Relaxed structures: amorphous Sb29Ge6Te45Se20

A learned potential made each cell by melting and quenching, and DFT then relaxed it at 0 K.

A cell of the glass, with its volume free (Ge6Sb28Se20Te44), relaxed in r2SCAN+rVV10:
98
Lattice="14.9129 0 0 0 14.9129 0 0 0 14.9129" pbc="T T T"
Se 12.563 6.345 0.063
Ge 13.655 3.145 0.21
Te 8.694 14.204 0.21
Se 3.536 13.302 0.447
Sb 10.695 1.223 0.541
Te 8.866 3.404 0.577
Sb 0.869 6.934 0.613
Te 14.772 0.694 0.684
Se 4.652 3.838 0.718
Ge 3.578 9.389 0.895
Te 6.112 9.963 1.016
Te 9.715 8.597 1.373
Se 0.394 11.667 1.409
Ge 11.232 6.497 2.047
Se 5.662 0.611 2.31
Sb 9.863 12.799 2.388
Se 14.091 3.786 2.503
Te 12.211 9.83 2.549
Sb 1.914 13.473 2.464
Sb 6.178 3.174 2.756
Te 10.214 4.28 2.906
Te 6.022 6.483 2.904
Sb 1.774 3.245 2.976
Te 2.521 9.151 3.298
Se 10.481 0.071 3.548
Te 1.864 5.986 3.737
Se 7.613 12.423 3.71
Te 12.554 7.486 4.036
Te 3.732 11.61 3.989
Sb 7.33 0.012 4.343
Sb 13.383 0.655 4.302
Se 14.055 13.025 4.409
Sb 8.287 7.161 4.497
Te 4.346 3.218 4.994
Se 6.758 9.171 5.11
Sb 4.357 6.045 5.198
Te 1.079 1.687 5.255
Te 4.906 14.35 5.733
Te 11.907 4.589 5.783
Se 7.786 3.278 6.013
Te 0.2 10.104 6.074
Se 10.426 10.915 6.063
Sb 10.269 2.266 6.205
Ge 2.506 11.311 6.33
Sb 7.857 10.992 6.627
Se 12.823 0.564 6.847
Te 7.492 5.674 6.833
Sb 14.112 12.779 7.002
Se 8.74 14.531 7.131
Sb 14.238 3.13 7.203
Te 1.327 5.444 7.388
Te 1.961 13.625 7.407
Te 4.135 9.79 7.613
Te 12.134 7.523 7.801
Sb 6.432 0.162 8.05
Ge 10.697 9.699 8.094
Sb 1.437 8.65 8.679
Se 8.441 9.295 8.652
Te 10.226 2.019 9.016
Te 4.985 3.64 9.07
Te 0.948 1.75 9.374
Te 12.183 3.926 9.593
Te 6.35 12.691 9.614
Sb 2.257 4.469 9.86
Te 5.467 7.416 10.008
Te 13.736 8.067 9.982
Te 11.925 11.012 10.044
Te 10.2 13.193 10
Sb 3.457 11.916 10.188
Te 0.741 10.916 10.256
Te 8.491 5.244 10.49
Sb 4.158 0.825 10.593
Te 2.866 7.356 10.959
Se 13.831 14.258 11.224
Sb 13.892 2.42 11.364
Sb 5.863 4.93 11.442
Te 6.851 0.157 11.552
Te 10.808 7.992 11.82
Te 14.637 5.261 11.86
Se 2.855 13.801 11.858
Sb 8.055 8.682 12.107
Ge 11.599 14.051 12.062
Te 4.659 10.283 12.29
Se 3.304 2.429 12.436
Te 10.756 1.537 12.574
Se 7.087 2.465 12.942
Sb 9.982 5.428 12.916
Te 8.802 11.12 13.268
Te 0.168 8.721 13.374
Sb 14.773 13.514 13.651
Sb 6.177 12.02 13.962
Te 1.083 4.382 14.152
Te 12.14 12.574 14.186
Sb 5.007 1.625 14.311
Sb 2.201 11.202 14.315
Te 7.939 6.797 14.4
Sb 12.319 8.937 14.378
Se 3.41 7.211 14.896

A cell of the glass, with its volume free (Ge6Sb30Se20Te46), relaxed in r2SCAN+rVV10:
102
Lattice="15.0755 0 0 0 15.0755 0 0 0 15.0755" pbc="T T T"
Sb 3.601 8.488 0.288
Ge 5.491 14.047 0.316
Te 1.566 6.311 0.412
Te 1.468 10.429 0.465
Te 9.65 2.529 0.697
Sb 6.846 2.872 0.867
Sb 14.735 2.634 1.143
Te 4.08 0.942 1.639
Sb 10.176 9.51 1.576
Se 13.95 12.023 1.828
Te 14.584 7.087 2.104
Te 7.017 5.482 2.369
Se 11.13 7.244 2.413
Te 7.53 8.937 2.476
Te 10.861 14.687 2.512
Se 14.86 0.521 2.656
Te 6.885 11.709 2.662
Se 1.703 3.619 2.768
Te 12.461 3.736 2.794
Te 6.572 1.088 3.03
Te 4.225 8.56 3.033
Te 2.787 12.744 3.24
Ge 12.414 12.801 3.46
Sb 2 10.074 3.981
Sb 14.744 5.173 4.294
Sb 3.922 5.569 4.258
Sb 12.48 1.218 4.37
Sb 1.605 1.55 4.369
Te 9.17 4.528 4.376
Te 11.034 10.82 4.432
Ge 5.009 12.174 4.547
Sb 10.236 7.18 4.925
Te 9.661 0.762 5.295
Se 13.604 13.668 5.298
Sb 8.466 12.587 5.422
Se 1.815 6.422 5.608
Te 4.255 2.983 5.837
Se 6.014 13.834 5.886
Te 12.846 6.666 6.037
Te 3.92 10.357 6.115
Te 14.806 2.769 6.232
Te 5.618 6.699 6.305
Te 7.707 9.996 6.43
Te 14.895 9.98 6.633
Sb 7.448 4.331 6.753
Sb 12.332 11.588 6.994
Sb 11.165 4.063 7.167
Sb 1.482 12.151 7.432
Sb 3.67 4.912 7.8
Te 9.267 1.929 7.855
Te 9.763 13.097 8.012
Te 9.326 6.04 8.064
Se 11.401 9.331 8.145
Sb 2.694 0.357 8.369
Te 14.828 0.714 8.488
Te 2.803 8.443 8.596
Sb 9.161 10.426 8.827
Sb 0.062 7.937 9.042
Te 14.266 13.08 9.024
Se 5.793 0.541 9.299
Se 12.655 4.06 9.335
Se 5.856 4.516 9.403
Te 5.529 11.429 9.652
Te 2.372 2.79 9.816
Sb 2.454 11.068 9.984
Te 11.878 0.133 10.777
Te 14.759 10.152 10.812
Sb 5.033 2.512 10.881
Ge 11.512 2.683 10.885
Te 2.52 14.136 10.869
Te 0.838 5.755 10.991
Sb 4.042 6.713 11.096
Se 6.49 7.815 11.083
Te 8.899 2.795 11.164
Se 8.376 13.649 11.221
Se 12.136 7.284 11.276
Sb 5.503 13.859 11.324
Ge 5.472 9.825 11.785
Se 11.468 11.212 11.786
Se 3.254 8.957 12.281
Sb 14.351 0.78 12.406
Sb 8.729 11.34 12.624
Sb 13.846 6.091 12.843
Ge 11.604 9.092 12.78
Te 14.968 12.983 12.927
Te 7.984 4.879 12.955
Te 12.787 3.445 13.066
Sb 8.995 0.229 13.238
Sb 0.321 8.811 13.518
Te 4.128 5.039 13.556
Se 6.443 0.764 13.734
Se 6.169 10.88 13.716
Se 3.696 13.021 13.935
Te 9.385 8.472 14.005
Te 1.801 1.595 14.123
Se 13.101 9.364 14.628
Sb 12.648 12.664 14.669
Te 12.745 0.504 14.777
Te 9.926 5.184 14.855
Te 6.043 6.563 14.872
Te 9.198 12.818 14.997
Sb 1.619 14.023 15.068

A cell of the glass, with its volume free (Ge6Sb28Se20Te44), relaxed in r2SCAN+rVV10:
98
Lattice="14.9324 0 0 0 14.9324 0 0 0 14.9324" pbc="T T T"
Sb 13.884 5.068 0.311
Ge 1.661 12.08 0.296
Te 10.547 2.576 0.387
Te 1.775 14.709 0.538
Se 10.43 6.53 0.942
Te 14.209 7.784 1.068
Te 1.336 3.768 1.218
Te 7.141 9.111 1.245
Sb 9.002 0.312 1.292
Te 2.814 7.644 1.284
Ge 8.821 11.122 1.399
Sb 5.385 2.057 1.475
Sb 12.26 12.743 1.628
Sb 12.939 1.796 1.723
Se 7.144 12.786 1.807
Te 4.004 14.57 2.307
Te 1.719 10.935 2.66
Se 12.678 4.317 2.849
Se 4.453 4.14 3.151
Te 7.481 1.654 3.312
Te 10.479 10.933 3.421
Sb 1.385 6.536 3.467
Te 11.587 14.875 3.462
Se 8.558 5.014 3.729
Te 14.627 12.371 3.831
Se 0.638 1.995 3.887
Sb 9.327 7.535 4.09
Se 6.321 10.743 4.283
Ge 6.294 4.994 4.435
Te 5.017 7.289 4.358
Sb 1.464 14.531 4.8
Sb 8.015 12.611 4.884
Sb 14.215 3.945 4.974
Te 1.321 8.514 5.296
Te 5.609 14.425 5.427
Te 11.769 6.961 5.465
Sb 3.814 2.761 5.915
Ge 6.291 9.005 5.883
Se 3.733 12.724 5.95
Te 12.083 2.436 5.991
Se 6.206 3.651 6.381
Se 8.349 8.057 6.486
Te 9.185 0.8 6.757
Se 2.255 4.607 6.876
Te 12.66 12.047 6.974
Sb 3.41 7.01 7.163
Sb 10.952 4.835 7.258
Te 0.536 0.03 7.392
Te 8.375 11.797 7.615
Se 4.92 9.669 7.747
Sb 11.173 9.394 8.071
Se 1.727 11.015 8.153
Sb 7.117 14.307 8.24
Sb 2.732 13.438 8.374
Te 4.406 1.501 8.505
Se 5.646 6.048 8.481
Te 13.806 8.501 8.589
Te 13.193 5.012 8.927
Sb 10.953 13.274 8.986
Te 9.565 2.288 9.125
Se 9.908 7.225 9.238
Sb 14.277 11.178 9.232
Sb 13.108 2.153 9.468
Sb 6.089 8.248 9.683
Te 2.052 7.284 9.763
Se 0.815 2.269 10.127
Sb 3.89 3.695 10.226
Te 5.659 12.199 10.382
Te 10.912 10.874 10.528
Te 8.737 0.058 10.78
Te 13.093 14.129 10.87
Se 6.352 3.251 11
Se 3.995 8.042 11.3
Sb 2.823 10.894 11.397
Ge 10.433 6.844 11.499
Te 1.744 13.672 11.525
Te 4.452 14.526 11.656
Sb 6.944 5.577 11.829
Te 9.54 4.442 11.985
Te 12.451 2.968 12.126
Te 0.423 9.528 12.153
Se 12.556 7.237 12.48
Te 7.709 12.314 12.468
Sb 0.62 2.448 12.68
Te 0.67 5.37 12.695
Te 8.842 8.546 12.692
Te 3.515 2.364 12.776
Sb 11.504 0.376 12.951
Te 14.42 11.59 13.756
Te 7.242 1.161 14.105
Te 3.772 10.938 14.123
Sb 5.791 13.557 14.319
Te 10.251 12.106 14.374
Sb 2.955 5.361 14.475
Te 6.579 5.367 14.666
Sb 11.73 8.457 14.679
Se 13.406 14.57 14.677
Ge 8.367 7.24 14.888

A cell of the glass, with its volume free (Ge6Sb30Se20Te46), relaxed in r2SCAN+rVV10:
102
Lattice="15.1597 0 0 0 15.1597 0 0 0 15.1597" pbc="T T T"
Se 13.559 7.249 0.098
Te 2.182 0.058 0.206
Se 11.473 2.007 0.331
Te 3.379 9.063 0.281
Sb 12.444 4.51 0.38
Sb 9.323 8.429 0.547
Te 7.751 0.34 0.677
Sb 1.774 12.503 0.932
Se 5.148 12.225 0.978
Te 9.42 12.521 1.049
Sb 6.405 2.799 1.288
Se 14.302 12.651 1.31
Te 11.352 9.783 2.03
Te 5.181 5.865 2.091
Te 10.392 5.938 2.083
Sb 4.843 14.525 2.063
Se 7.403 8.928 2.225
Se 1.158 6.334 2.485
Ge 0.613 3.405 2.649
Sb 12.828 7.401 2.708
Te 14.608 0.819 2.753
Sb 7.191 11.536 2.773
Sb 3.323 7.797 2.894
Sb 11.92 1.859 3.028
Se 13.43 4.357 3.031
Ge 8.479 0.353 3.213
Te 10.785 14.234 3.237
Te 0.13 9.818 3.311
Te 2.565 13.495 3.608
Se 3.583 2.399 3.733
Sb 13.397 11.864 3.705
Te 8.774 2.838 3.773
Te 6.501 14.362 4.532
Te 7.829 6.234 4.908
Te 5.219 10.046 4.975
Se 9.05 11.676 4.97
Sb 9.907 8.969 5.141
Te 0.304 4.115 5.38
Sb 5.073 3.73 5.461
Sb 3.114 0.602 5.578
Te 0.454 8.317 5.624
Sb 0.121 1.293 5.677
Te 3.551 6.09 5.708
Se 11.666 6.774 5.663
Te 14.657 13.267 5.929
Se 11.987 10.403 6.158
Te 12.413 1.738 6.295
Sb 5.929 7.61 6.574
Sb 7.15 11.365 6.721
Sb 11.989 14.025 6.734
Te 9.319 2.631 6.917
Sb 2.096 11.16 6.89
Sb 13.163 8.307 7.1
Sb 9.183 5.452 7.344
Te 3.853 2.471 7.713
Se 3.285 13.358 7.748
Te 8.574 9.104 7.767
Te 8.881 14.102 7.819
Te 3.77 9.402 8.406
Sb 1.082 4.081 8.611
Te 0.391 1.368 8.737
Te 6.627 5.165 8.66
Se 0.269 10.874 8.836
Te 6.752 0.272 9.029
Te 13.341 4.81 9.081
Se 12.562 13.714 9.273
Sb 1.255 8.545 9.393
Sb 12.617 2.098 9.531
Te 9.789 3.162 9.711
Ge 10.264 13.589 10.01
Sb 2.794 13.028 10.303
Se 9.38 11.435 10.503
Te 5.333 11.841 10.92
Se 3.551 0.233 11.006
Te 7.806 6.108 10.995
Se 1.665 4.356 11.18
Sb 3.948 6.769 11.304
Te 6.357 8.426 11.41
Ge 7.37 0.146 11.55
Te 13.416 8.99 11.672
Te 9.988 0.068 12.01
Te 6.603 2.608 12.031
Sb 14.258 4.631 11.99
Se 13.496 2.147 12.069
Te 2.083 8.757 12.09
Te 14.765 14.324 12.232
Te 10.891 8.441 12.604
Sb 1.717 0.974 12.697
Ge 10.166 10.948 12.696
Te 11.109 4.916 12.946
Te 0.876 11.96 13.026
Te 6.16 13.451 12.971
Te 12.013 12.595 13.437
Se 4.183 5.527 13.542
Ge 9.584 2.79 13.814
Te 4.909 1.969 14.082
Sb 13.797 10.496 14.15
Se 8.388 10.804 14.347
Te 0.078 3.683 14.716
Sb 5.551 7.347 14.83
Te 8.074 4.621 15.115
Sb 0.934 6.451 15.071

A cell of the glass, with its volume free (Ge6Sb28Se20Te44), relaxed in r2SCAN+rVV10:
98
Lattice="14.8602 0 0 0 14.8602 0 0 0 14.8602" pbc="T T T"
Te 12.349 6 0
Ge 6.484 5.046 0.104
Sb 9.866 11.102 0.248
Te 2.495 4.995 0.29
Te 14.247 9.43 0.442
Te 8.188 14.156 0.759
Sb 5.836 1.142 1.023
Se 6.897 10.324 0.99
Se 4.011 12.789 1
Se 0.496 14.169 1.009
Se 7.552 3.117 1.071
Sb 11.449 3.797 1.454
Ge 3.059 10.664 1.574
Te 4.686 6.005 1.719
Se 10.567 9.114 1.735
Sb 11.068 14.48 1.889
Te 2.994 2.044 2.003
Sb 14.655 6.48 2.209
Sb 8.153 8.242 2.191
Te 0.614 10.734 2.567
Sb 2.449 14.148 2.71
Te 13.934 3.742 2.933
Sb 6.538 12.598 3.28
Te 9.342 5.519 3.607
Te 4.286 9.521 3.596
Te 5.937 0.524 3.862
Te 10.481 1.596 3.876
Se 12.884 7.386 3.948
Se 9.078 12.555 3.997
Te 13.643 13.727 3.977
Te 1.935 5.9 4.11
Sb 6.649 4.285 4.431
Te 12.743 11.276 4.982
Te 1.157 1.582 5.177
Sb 1.942 9.052 5.176
Sb 12.802 5.151 5.299
Ge 12.17 0.378 5.541
Se 9.028 9.383 5.477
Ge 8.979 7.046 5.696
Te 5.522 11.681 5.794
Sb 8.694 14.441 5.784
Te 6.398 6.697 5.972
Se 1.844 11.599 6.068
Te 4.063 3.561 6.284
Te 7.977 2.962 6.608
Te 0.453 5.656 6.552
Te 13.77 2.071 6.717
Sb 11.356 9.206 6.833
Sb 5.252 1.045 7.042
Ge 14.544 11.329 6.969
Se 10.909 14.014 7.12
Se 3.357 8.089 7.229
Se 10.677 6.66 7.346
Te 2.628 14.598 7.251
Te 7.07 12.993 7.732
Sb 5.966 4.49 8.249
Te 14.227 9.098 8.302
Te 10.923 3.444 8.423
Se 14.078 13.028 8.575
Sb 4.575 9.858 8.731
Te 10.456 10.664 9.068
Te 1.408 1.932 9.254
Te 13.647 5.318 9.272
Te 3.275 5.504 9.493
Te 3.873 13.198 9.487
Se 8.62 0.319 9.728
Te 5.532 1.949 9.804
Te 6.518 8.072 10.008
Sb 11.075 1.161 10.2
Sb 8.888 4.455 10.246
Sb 13.035 11.071 10.164
Se 2.76 9.315 10.543
Sb 13.984 2.53 10.947
Sb 0.561 6.731 10.988
Se 9.761 6.726 11.062
Sb 3.202 3.108 11.216
Sb 8.733 12.932 11.183
Sb 1.708 14.149 11.163
Sb 4.509 6.899 11.625
Te 11.414 13.343 11.915
Sb 11.973 5.663 11.962
Te 13.257 8.271 12.151
Te 10.107 2.939 12.309
Se 5.422 11.663 12.34
Se 14.347 0.332 12.442
Te 6.066 4.49 12.429
Ge 3.256 10.715 12.456
Te 0.564 4.419 12.695
Se 1.285 12.004 12.661
Se 9.126 10.124 12.76
Te 7.816 0.086 13.007
Te 3.463 0.497 13.068
Sb 6.653 9.439 13.373
Te 12.605 11.526 14.299
Te 3.295 8.995 14.416
Sb 1.206 1.456 14.613
Te 8.429 6.716 14.666
Te 12.083 1.442 14.812

A cell of the glass, with its volume free (Ge6Sb30Se20Te46), relaxed in r2SCAN+rVV10:
102
Lattice="15.0449 0 0 0 15.0449 0 0 0 15.0449" pbc="T T T"
Sb 0.347 14.76 0.147
Te 9.327 0.636 0.192
Te 12.653 13.935 0.289
Sb 12.33 2.462 0.484
Te 3.732 0.306 0.621
Sb 12.181 9.74 0.59
Te 14.443 11.471 1.404
Sb 5.206 12.972 1.554
Te 6.422 9.882 1.848
Te 10.154 11.727 1.823
Te 0.923 4.169 1.963
Te 9.501 4.189 2.094
Sb 5.925 1.723 2.213
Ge 0.936 7.156 2.178
Te 13.235 4.262 2.474
Te 3.687 6.903 2.538
Se 12.298 8.3 2.747
Se 6.88 14.47 2.994
Ge 2.703 0.184 3.067
Te 0.177 0.535 3.142
Te 1.237 10.02 3.051
Sb 12.198 13.33 3.05
Sb 9.949 8.952 3.611
Sb 7.284 6.386 3.683
Se 10.72 0.351 3.792
Se 3.379 13.009 3.806
Se 4.067 1.869 4.109
Te 8.359 2.538 4.221
Sb 4.111 8.97 4.53
Sb 2.066 4.463 4.57
Se 0.532 6.639 4.879
Te 9.779 6.461 4.993
Te 8.297 12.02 5.235
Te 6.375 4.24 5.275
Sb 14.632 10.115 5.428
Se 6.321 8.027 5.544
Sb 5.328 13.668 5.625
Te 10.6 10.581 5.849
Te 0.062 12.887 5.931
Te 0.251 2.885 6.085
Ge 2.322 7.679 6.142
Sb 9.944 14.248 6.058
Te 7.695 0.793 6.724
Se 4.325 11.34 6.768
Te 12.269 4.108 6.884
Te 12.728 7.139 7.083
Te 3.549 0.234 7.212
Se 3.144 5.769 7.367
Se 1.17 9.361 7.368
Sb 6.546 10.58 7.984
Te 11.322 1.455 8.08
Sb 0.771 4.829 8.195
Te 9.876 4.516 8.393
Se 8.884 8.32 8.392
Sb 6.988 6.489 8.545
Te 13.767 0.163 8.586
Te 0.58 12.537 8.619
Ge 10.803 6.942 8.739
Sb 3.358 13.03 8.985
Te 12.455 10.295 9.064
Se 5.403 3.448 9.249
Te 5.111 8.527 9.28
Se 10.172 13.654 9.406
Sb 5.837 0.783 9.577
Se 1.796 2.878 9.634
Sb 9.858 11.127 10.033
Te 6.686 12.493 10.131
Te 0.17 7.497 10.41
Sb 12.511 13.382 10.574
Se 13.319 3.852 10.664
Sb 10.923 2.746 10.795
Ge 3.664 3.902 10.818
Te 2.68 10.339 10.965
Te 7.605 5.652 11.208
Se 3.353 6.183 11.209
Se 11.301 6.978 11.174
Sb 14.474 1.615 11.267
Te 3.572 14.972 11.262
Te 7.714 1.698 11.629
Sb 13.166 8.927 11.62
Sb 8.891 8.1 11.759
Se 12.103 0.574 12.121
Ge 1.106 5.77 12.291
Sb 4.716 11.93 12.428
Te 0.429 13.634 12.388
Te 10.752 11.491 12.689
Sb 8.672 14.381 12.791
Se 6.236 9.628 12.869
Te 3.965 2.617 13.073
Sb 0.906 10.887 13.103
Te 10.97 4.26 13.674
Te 14.908 2.384 14.214
Se 6.623 13.262 14.156
Te 13.564 7.241 14.335
Te 1.258 7.695 14.283
Sb 8.103 10.697 14.535
Sb 8.476 3.251 14.627
Te 9.334 7.929 14.574
Te 6.498 6.114 14.822
Te 3.006 11.36 14.932
Te 4.069 4.659 15.021
Sb 4.806 8.457 15.016
